Relaxed crystal structures

MnCl2 (R-3m), relaxed in r2SCAN+U:
{"group": "R-3m", "cell": {"a": 3.717, "c": 18.216}, "sites": [["Mn", "3a", 0, 0, 0], ["Cl", "6c", 0, 0, 0.2572]]}

MgMnCl4 (P2/m), relaxed in r2SCAN+U:
{"group": "P2/m", "cell": {"a": 6.375, "b": 3.678, "c": 6.441, "beta": 109.25}, "sites": [["Mn", "1a", 0, 0, 0], ["Mg", "1e", 0.5, 0.5, 0], ["Cl", "2m", 0.2626, 0, 0.7745], ["Cl", "2n", 0.7532, 0.5, 0.7728]]}

MnCl2 (I-42d), relaxed in r2SCAN+U:
{"group": "I-42d", "cell": {"a": 5.531, "c": 11.075}, "sites": [["Mn", "4a", 0, 0, 0], ["Cl", "8d", 0.244, 0.25, 0.125]]}
